Relaxed surfaces of Ge3Sb6Co4Te3 (R-3)

Miller indices refer to the conventional cell with roughly a = 12.5 Å, c = 15.4 Å. A slab's termination, or an adsorbate's site, needn't be the most stable one. Unless it was free, the lattice is the bulk crystal's, which may come from another functional.

A (10-11) slab (16 Co, 12 Ge, 24 Sb and 12 Te atoms), relaxed in r2SCAN with the first 32 atoms held:
64
Lattice="8.9023 0 0 -0.0247 8.9022 0 0 0 30.8034" pbc="T T F"
Sb 1.391 3.009 11.604
Sb 7.428 3.008 11.64
Sb 1.4 5.944 11.563
Sb 7.437 5.942 11.599
Sb 2.956 0.026 13.025
Sb 5.891 0.067 13.043
Te 4.396 5.771 13.009
Ge 4.418 3.012 13.281
Co 2.244 2.288 13.847
Co 6.57 2.326 13.897
Co 2.208 6.688 13.882
Co 6.608 6.652 13.859
Sb 8.827 1.474 14.585
Ge 7.178 4.479 14.584
Sb 8.846 7.511 14.586
Te 1.362 4.474 14.761
Ge 5.878 1.716 16.048
Te 5.685 7.531 16.042
Te 3.119 1.445 16.063
Ge 2.925 7.26 16.058
Te 7.442 4.502 17.344
Sb 8.86 1.465 17.519
Ge 1.626 4.497 17.521
Sb 8.879 7.502 17.521
Co 2.196 2.324 18.247
Co 6.596 2.288 18.223
Co 2.234 6.65 18.209
Co 6.56 6.688 18.259
Ge 4.385 5.964 18.825
Sb 2.938 0.007 19.063
Sb 5.872 0.048 19.08
Te 4.408 3.205 19.096
Te 3.001 1.472 7.041
Te 5.842 7.506 7.033
Ge 2.996 7.429 7.177
Ge 5.611 1.257 7.525
Te 7.596 4.481 8.282
Sb 0.017 1.38 8.844
Ge 1.532 4.501 8.841
Sb 0.035 7.586 8.926
Co 2.256 2.334 9.332
Co 6.653 2.271 9.312
Co 2.294 6.649 9.279
Co 6.646 6.67 9.325
Ge 4.456 5.969 9.776
Sb 3.005 0.009 10.126
Te 4.477 3.225 10.159
Sb 5.89 8.895 10.177
Sb 1.389 5.943 20.421
Sb 1.398 3.048 20.48
Sb 7.438 3.005 20.495
Sb 7.433 5.971 20.454
Sb 2.885 0.075 22.023
Te 4.34 5.792 21.992
Sb 5.795 0.079 22.063
Ge 4.364 3.037 22.242
Co 6.613 6.637 22.632
Co 2.057 6.655 22.648
Co 2.122 2.379 22.677
Co 6.582 2.391 22.667
Ge 7.27 4.501 23.194
Sb 8.768 1.47 23.303
Sb 8.754 7.584 23.256
Te 1.29 4.51 23.699

A (10-11) slab (16 Co, 12 Ge, 24 Sb and 12 Te atoms), relaxed in r2SCAN:
64
Lattice="8.9023 0 0 -0.0247 8.9022 0 0 0 32.1056" pbc="T T F"
Te 5.586 7.211 7.012
Ge 2.978 7.076 7.116
Te 7.681 4.529 8.351
Sb 0.082 1.489 8.696
Ge 1.455 4.539 8.938
Te 4.484 3.261 9.037
Sb 0.023 7.631 8.953
Co 2.235 6.68 9.278
Co 6.695 6.71 9.302
Co 2.229 2.402 9.414
Co 6.77 2.38 9.357
Ge 4.46 5.977 9.379
Sb 3.054 0.082 9.978
Sb 5.957 0.095 10.006
Sb 1.418 3.019 11.631
Sb 7.365 3.062 11.634
Sb 1.396 5.993 11.576
Sb 7.387 5.963 11.577
Sb 2.984 0.031 12.922
Sb 5.906 0.071 12.925
Te 4.41 5.663 13.131
Ge 4.428 3.041 13.653
Co 2.261 2.276 13.875
Co 6.567 2.32 13.91
Co 2.213 6.702 13.88
Co 6.626 6.669 13.855
Sb 8.826 1.474 14.592
Ge 7.224 4.492 14.575
Sb 8.853 7.523 14.577
Te 1.35 4.48 14.763
Ge 2.906 7.342 16.039
Te 5.706 7.581 16.012
Te 3.098 1.395 16.094
Ge 5.898 1.634 16.067
Te 7.453 4.496 17.343
Sb 8.853 1.453 17.529
Ge 1.58 4.484 17.531
Sb 8.879 7.502 17.513
Co 6.591 2.274 18.225
Co 2.236 6.656 18.196
Co 6.542 6.7 18.231
Co 2.178 2.307 18.25
Ge 4.375 5.935 18.453
Te 4.394 3.313 18.974
Sb 2.923 0.003 19.18
Sb 5.845 0.043 19.184
Sb 1.417 3.013 20.529
Sb 7.407 2.983 20.53
Sb 1.438 5.914 20.471
Sb 7.385 5.957 20.475
Sb 2.847 8.881 22.099
Sb 5.749 8.894 22.127
Ge 4.344 2.999 22.727
Co 2.034 6.596 22.749
Co 6.574 6.574 22.691
Co 2.109 2.266 22.804
Co 6.569 2.296 22.828
Te 4.319 5.715 23.069
Sb 8.781 1.345 23.152
Ge 7.349 4.437 23.168
Sb 8.721 7.487 23.409
Te 1.123 4.447 23.754
Ge 5.826 1.9 24.99
Te 3.218 1.765 25.093

A (3-1-24) slab (32 Co, 24 Ge, 48 Sb and 24 Te atoms), relaxed in r2SCAN:
128
Lattice="8.9023 0 0 0.0493 28.128 0 0 0 27.8409" pbc="T T F"
Te 4.501 28.1 7.253
Co 2.398 0.083 8.501
Co 6.511 0.158 8.5
Sb 6.035 23.921 9.02
Te 7.511 9.924 9.1
Sb 3.05 23.87 9.079
Sb 8.891 0.434 9.208
Sb 0.127 19.377 9.173
Ge 4.475 5.097 9.583
Sb 7.497 16.074 9.603
Ge 5.903 2.013 9.656
Ge 1.204 9.943 9.742
Sb 1.52 16.158 9.691
Te 5.72 20.71 9.657
Co 6.576 4.213 9.836
Sb 1.415 6.442 9.779
Sb 7.518 6.425 9.825
Te 4.474 7.918 9.798
Te 3.168 1.914 9.88
Co 2.346 4.24 9.874
Te 1.546 12.563 9.948
Co 6.739 18.434 9.854
Co 2.314 18.491 9.933
Sb 8.898 3.253 10.025
Ge 7.49 12.671 10.069
Ge 3.092 20.596 10.173
Sb 0.062 22.023 10.226
Sb 3.097 26.567 10.215
Sb 5.98 26.596 10.159
Ge 4.516 17.933 10.257
Co 2.273 8.441 11.045
Co 6.681 8.48 11.059
Co 2.353 22.531 11.126
Co 6.723 22.531 11.117
Ge 5.983 10.463 12.016
Sb 0.124 27.74 11.953
Ge 4.546 13.289 12.072
Ge 1.606 18.287 12.07
Te 7.628 18.493 12.098
Sb 3.009 4.346 12.207
Sb 5.973 4.356 12.166
Sb 8.904 8.855 12.156
Te 4.527 23.095 12.215
Co 6.693 12.629 12.304
Sb 7.529 15.028 12.331
Co 2.369 12.669 12.364
Sb 1.493 15.049 12.384
Te 5.779 1.001 12.476
Te 3.28 10.284 12.464
Sb 7.562 24.432 12.508
Te 4.53 16.522 12.625
Sb 1.519 24.461 12.565
Co 2.382 26.798 12.624
Co 6.705 26.77 12.558
Ge 3.009 0.904 12.724
Sb 0.046 2.432 12.839
Sb 0.044 11.715 12.872
Te 1.486 20.94 12.943
Sb 5.933 7.072 13.021
Ge 7.261 21.125 12.952
Sb 3.008 7.062 13.088
Ge 4.538 25.973 13.103
Co 2.307 16.933 13.845
Co 6.734 16.952 13.854
Co 2.291 2.793 13.987
Co 6.718 2.813 13.996
Ge 4.537 21.901 14.738
Sb 3.093 12.674 14.82
Sb 6.018 12.684 14.753
Ge 1.814 26.748 14.889
Te 7.589 26.934 14.898
Sb 0.079 8.031 14.969
Sb 0.077 17.314 15.002
Ge 6.017 18.842 15.117
Te 4.496 3.223 15.216
Co 6.693 21.076 15.217
Co 2.37 21.104 15.283
Sb 1.513 23.441 15.333
Sb 7.556 23.412 15.276
Te 5.746 9.462 15.377
Te 3.246 18.744 15.365
Sb 1.497 4.717 15.51
Sb 7.533 4.696 15.456
Co 2.332 7.116 15.537
Co 6.657 7.077 15.477
Sb 6.017 15.399 15.634
Te 4.548 24.779 15.626
Te 1.398 1.253 15.743
Sb 0.121 10.89 15.685
Sb 3.053 15.39 15.675
Ge 7.42 1.459 15.771
Ge 4.479 6.457 15.769
Ge 3.043 9.283 15.825
Sb 0.049 20.134 15.888
Co 2.352 25.343 16.724
Co 6.722 25.343 16.715
Co 2.344 11.266 16.782
Co 6.752 11.305 16.796
Ge 4.51 1.812 17.584
Sb 5.978 21.306 17.626
Sb 0.111 25.851 17.615
Sb 3.095 21.278 17.682
Ge 5.983 27.278 17.668
Ge 1.535 7.074 17.772
Sb 0.127 16.493 17.816
Co 6.712 1.254 17.908
Te 7.48 7.183 17.893
Co 2.287 1.311 17.987
Te 4.552 11.828 18.043
Sb 1.508 13.321 18.016
Co 2.449 15.533 18.005
Co 6.679 15.506 17.967
Te 5.857 17.832 17.961
Sb 7.506 3.588 18.15
Ge 7.821 9.803 18.099
Sb 7.61 13.303 18.062
Sb 1.529 3.672 18.238
Ge 3.123 17.733 18.185
Te 3.355 27.164 18.184
Ge 4.55 14.649 18.258
Sb 0.135 19.312 18.633
Sb 8.898 0.368 18.668
Te 1.515 9.821 18.741
Sb 3.04 23.953 18.821
Sb 6.025 24.003 18.762
Co 2.515 19.588 19.341
Co 6.628 19.663 19.34
Te 4.574 19.774 20.587

A (11-20) slab (16 Co, 12 Ge, 24 Sb and 12 Te atoms), relaxed in r2SCAN with the first 24 atoms held:
64
Lattice="8.9023 0 0 0.0493 12.607 0 0 0 25.9871" pbc="T T F"
Te 4.482 5.063 11.29
Co 2.27 6.287 11.311
Co 6.67 6.329 11.319
Sb 8.945 11.502 11.342
Co 6.657 0.017 11.433
Sb 0.032 7.409 11.402
Co 2.306 12.582 11.425
Te 4.445 1.24 11.454
Sb 1.44 4.188 12.409
Sb 7.477 4.164 12.436
Te 5.784 10.46 12.358
Ge 3.024 10.641 12.561
Sb 0.075 9.436 13.426
Ge 7.227 1.043 13.481
Sb 5.946 7.31 13.507
Sb 3.012 7.351 13.524
Te 1.411 0.922 13.61
Ge 4.468 3.003 13.595
Co 2.293 3.115 14.507
Co 6.619 3.053 14.515
Co 6.659 9.492 14.523
Co 2.333 9.554 14.515
Ge 4.484 9.604 15.435
Te 7.54 11.685 15.419
Sb 2.935 1.197 7.129
Sb 5.85 1.175 7.093
Te 1.619 7.279 7.214
Ge 7.654 7.646 7.288
Sb 8.907 3.421 7.514
Ge 4.549 9.257 7.81
Co 6.64 3.133 8.338
Co 2.218 3.257 8.382
Co 2.406 9.352 8.365
Co 6.652 9.351 8.406
Te 7.178 5.523 8.915
Ge 4.433 3.233 9.029
Sb 3.024 11.683 9.14
Sb 6.006 11.683 9.1
Ge 1.95 5.371 9.213
Sb 0.054 9.506 9.281
Ge 5.96 8.311 10.299
Sb 1.424 2.106 10.353
Sb 7.478 2.096 10.354
Te 3.188 8.475 10.506
Sb 5.929 5.228 15.465
Sb 3.027 5.275 15.452
Ge 1.627 11.539 15.529
Sb 8.881 3.239 15.703
Ge 5.948 2.021 16.494
Te 3.162 2.165 16.679
Sb 1.484 8.542 16.686
Sb 7.473 8.471 16.674
Co 2.162 0.014 17.419
Co 6.657 0.024 17.445
Te 4.474 11.584 17.378
Sb 0.043 5.543 17.452
Co 2.339 6.33 17.524
Co 6.601 6.273 17.559
Sb 8.863 1.065 17.747
Te 4.472 7.604 17.825
Ge 3.277 4.42 18.287
Te 5.9 4.132 18.648
Sb 1.444 10.638 18.71
Sb 7.457 10.568 18.724

A (01-12) slab (16 Co, 12 Ge, 24 Sb and 12 Te atoms), relaxed in r2SCAN with the first 22 atoms held:
64
Lattice="8.9023 0 0 0 12.5723 0 0 0 26.1612" pbc="T T F"
Co 2.196 3.204 11.494
Co 6.596 3.196 11.452
Co 2.208 9.376 11.502
Co 6.608 9.368 11.461
Te 7.442 5.382 12.399
Ge 1.626 5.253 12.521
Sb 2.931 11.565 12.484
Sb 5.866 11.582 12.525
Sb 8.846 9.459 12.582
Te 4.408 3.225 12.718
Ge 2.925 8.24 13.444
Sb 1.366 2.106 13.593
Sb 7.403 2.079 13.617
Te 5.685 8.443 13.625
Ge 4.385 5.366 14.48
Co 2.234 6.286 14.53
Co 6.56 6.278 14.593
Sb 8.879 7.375 14.648
Sb 8.802 11.484 14.61
Co 2.219 0.008 14.665
Co 6.545 0 14.728
Ge 4.394 0.92 14.778
Te 5.853 2.167 7.314
Sb 1.439 8.256 7.255
Sb 7.387 8.251 7.318
Ge 3.094 1.953 7.42
Sb 8.807 5.25 8.292
Ge 4.423 11.904 8.295
Co 2.307 0.031 8.414
Co 6.568 0.026 8.432
Sb 8.901 0.821 8.497
Co 2.193 6.281 8.528
Co 6.588 6.272 8.576
Ge 4.41 6.939 8.688
Sb 1.42 10.415 9.241
Te 3.116 4.108 9.309
Sb 7.432 10.419 9.284
Ge 5.895 4.246 9.469
Te 4.397 9.229 10.204
Sb 8.853 3.071 10.299
Ge 7.237 7.352 10.441
Sb 2.945 1.03 10.498
Sb 5.891 1.028 10.526
Te 1.313 7.205 10.578
Sb 1.36 4.238 15.599
Sb 7.411 4.213 15.635
Te 3.083 10.394 15.56
Ge 5.821 10.595 15.726
Te 4.357 2.935 16.689
Sb 8.777 9.375 16.709
Ge 7.151 0.981 16.783
Sb 2.896 7.218 16.822
Sb 5.808 7.249 16.844
Te 1.319 0.846 16.907
Co 6.454 9.54 17.631
Co 6.639 3.15 17.656
Co 2.063 3.167 17.67
Co 2.241 9.531 17.673
Ge 1.061 11.26 18.586
Sb 8.769 3.098 18.671
Sb 2.855 5.198 18.899
Sb 5.813 5.215 18.903
Te 4.339 9.842 18.883
Te 7.266 11.616 18.864

A (10-11) slab (32 Co, 24 Ge, 48 Sb and 24 Te atoms), relaxed in r2SCAN:
128
Lattice="8.9023 0 0 0.0493 17.8045 0 0 0 32.1056" pbc="T T F"
Te 7.527 11.943 7.025
Te 1.512 14.788 7.042
Ge 7.451 14.805 7.15
Ge 1.253 12.192 7.57
Te 4.488 10.213 8.284
Te 4.484 1.35 8.427
Sb 1.434 8.815 8.705
Sb 7.537 8.791 8.804
Ge 4.544 16.214 8.829
Sb 7.596 17.793 8.814
Sb 1.377 0 8.908
Ge 4.487 7.428 8.94
Co 2.283 11.118 9.302
Co 6.688 11.12 9.312
Co 6.688 15.506 9.262
Co 2.369 15.557 9.325
Co 6.608 2.204 9.43
Co 6.584 6.654 9.441
Co 2.348 2.161 9.461
Co 2.354 6.718 9.47
Ge 6 13.331 9.741
Ge 5.946 4.444 9.83
Sb 0.013 2.989 10.018
Sb 8.909 5.889 9.974
Te 3.198 4.435 10.12
Te 3.259 13.312 10.15
Sb 8.94 14.779 10.097
Sb 8.911 11.835 10.194
Sb 5.94 1.46 11.635
Sb 5.98 7.52 11.62
Sb 3.036 10.4 11.64
Sb 5.938 10.382 11.583
Sb 3.06 16.384 11.615
Sb 6.015 16.385 11.559
Sb 3.048 1.462 11.696
Sb 3.014 7.535 11.651
Sb 0.071 3 12.932
Sb 0.048 5.945 12.907
Te 5.785 4.487 13.009
Te 5.805 13.392 13.019
Sb 0.06 14.849 13.002
Sb 0.101 11.922 13.073
Ge 3.022 4.472 13.284
Ge 3.068 13.373 13.333
Co 2.296 6.646 13.85
Co 2.321 2.328 13.899
Co 6.667 2.279 13.871
Co 6.725 6.669 13.886
Co 2.355 11.237 13.906
Co 6.685 11.178 13.862
Co 2.319 15.54 13.851
Co 6.734 15.572 13.894
Sb 7.511 0.037 14.59
Sb 1.469 0.073 14.587
Ge 4.485 1.748 14.608
Sb 7.541 8.935 14.585
Sb 1.502 8.974 14.591
Ge 4.511 10.627 14.583
Te 4.499 7.509 14.775
Te 4.518 16.424 14.758
Ge 1.685 3.018 16.043
Te 7.57 3.193 16.031
Te 1.449 5.778 16.05
Ge 7.316 5.952 16.046
Ge 1.709 11.926 16.06
Te 7.576 12.1 16.056
Te 1.456 14.685 16.074
Ge 7.341 14.861 16.063
Te 4.507 1.455 17.347
Te 4.526 10.369 17.331
Sb 1.466 0.036 17.516
Sb 7.507 0.001 17.519
Ge 4.514 7.251 17.522
Sb 1.485 8.943 17.52
Sb 7.524 8.904 17.514
Ge 4.54 16.13 17.497
Co 2.291 2.306 18.212
Co 6.67 6.642 18.199
Co 2.341 6.7 18.244
Co 2.3 11.21 18.22
Co 2.359 15.6 18.235
Co 6.705 15.55 18.206
Co 6.706 2.338 18.254
Co 6.73 11.233 18.256
Ge 5.958 4.505 18.773
Ge 6.004 13.406 18.821
Sb 0.022 5.956 19.032
Sb 0.063 3.029 19.103
Te 3.221 4.487 19.087
Te 3.241 13.392 19.097
Sb 0.075 11.933 19.199
Sb 0.053 14.878 19.174
Sb 5.977 16.417 20.409
Sb 3.011 1.494 20.546
Sb 5.965 1.494 20.49
Sb 3.087 7.496 20.522
Sb 5.99 7.479 20.465
Sb 6.011 10.344 20.454
Sb 3.045 10.358 20.486
Sb 3.086 16.419 20.471
Sb 0.114 6.043 21.911
Sb 0.086 3.1 22.008
Te 5.766 4.566 21.956
Te 5.828 13.443 21.985
Sb 0.116 11.989 22.132
Sb 0.11 14.89 22.088
Ge 3.08 13.434 22.275
Ge 3.026 4.548 22.365
Co 6.672 11.16 22.636
Co 6.677 15.718 22.645
Co 2.442 11.224 22.665
Co 2.418 15.674 22.676
Co 6.657 2.322 22.781
Co 2.337 2.372 22.844
Co 2.337 6.758 22.793
Co 6.742 6.761 22.803
Sb 7.599 0.074 23.198
Ge 4.539 10.45 23.166
Sb 1.43 0.085 23.292
Ge 4.482 1.665 23.276
Sb 1.489 9.088 23.302
Sb 7.591 9.063 23.4
Te 4.542 16.528 23.679
Te 4.537 7.665 23.822
Ge 7.773 5.687 24.535
Ge 1.575 3.074 24.955
Te 7.514 3.09 25.063
Te 1.499 5.935 25.081
